Relaxed point defects in TiS (P63/mmc)

Each is one defect in a periodic cell, named by the atoms that it adds and removes. Nearby atoms may have rearranged, and its site needn't be the most stable one. Unless it was free, the lattice is the bulk crystal's, which may come from another functional.

One interstitial C atom (CS36Ti36), relaxed in r2SCAN with the lattice free:
73
Lattice="4.9202 8.5221 0 4.9202 -8.5221 0 0 0 -12.8957" pbc="T T T"
Ti 3.283 -5.686 -12.891
Ti 1.642 -2.842 -12.891
Ti 4.92 2.836 -12.891
S 4.903 -6.621 -11.294
S 3.281 -3.791 -11.282
S 6.562 -3.749 -11.344
S 1.642 -0.972 -11.294
S 4.958 -0.971 -11.344
S 8.166 -0.971 -11.344
S 3.3 1.901 -11.294
S 6.562 1.891 -11.282
S 4.922 4.731 -11.282
Ti 6.562 -5.528 -9.73
Ti 4.944 -2.831 -9.674
Ti 8.18 -2.831 -9.674
Ti 3.417 -0.082 -9.73
Ti 9.706 -0.082 -9.73
Ti 6.562 -0.029 -9.674
Ti 4.946 2.851 -9.669
Ti 8.178 2.851 -9.669
Ti 6.562 5.65 -9.669
S 1.642 0.943 -8.633
S 4.934 -4.728 -8.053
S 3.296 -1.892 -8.053
S 4.924 0.928 -8.053
S 8.199 0.928 -8.053
S 3.27 3.794 -8.053
S 4.907 6.63 -8.053
S 6.562 -1.897 -8.043
S 6.562 3.784 -8.037
C 1.642 0.943 -6.916
Ti 3.298 -5.695 -6.427
Ti 6.562 -5.635 -6.383
Ti 1.642 -2.825 -6.427
Ti 4.934 -2.837 -6.428
Ti 8.19 -2.837 -6.428
Ti 3.325 -0.028 -6.383
Ti 6.562 -0.018 -6.428
Ti 9.799 -0.028 -6.383
Ti 4.905 2.828 -6.427
S 4.871 -6.602 -4.755
S 3.282 -3.791 -4.838
S 6.562 -3.765 -4.791
S 1.642 -1.009 -4.755
S 4.944 -0.964 -4.791
S 8.179 -0.964 -4.791
S 3.333 1.92 -4.755
S 6.562 1.89 -4.838
S 4.922 4.731 -4.838
Ti 6.562 -5.672 -3.214
Ti 4.902 -2.855 -3.205
Ti 3.293 -0.01 -3.214
Ti 6.562 0.019 -3.205
Ti 9.831 -0.01 -3.214
Ti 4.956 2.857 -3.212
Ti 8.168 2.857 -3.212
Ti 6.562 5.638 -3.212
Ti 3.301 5.667 -3.205
S 4.914 -4.741 -1.605
S 3.276 -1.903 -1.605
S 6.562 -1.897 -1.617
S 1.642 0.943 -1.616
S 4.924 0.951 -1.605
S 8.2 0.951 -1.605
S 3.29 3.782 -1.605
S 6.562 3.784 -1.575
S 4.928 6.619 -1.605
Ti 4.905 -2.854 -0.018
Ti 0.01 0.001 -0.008
Ti 3.273 0.001 -0.008
Ti 6.562 0.016 -0.018
Ti 1.642 2.827 -0.008
Ti 3.298 5.668 -0.018
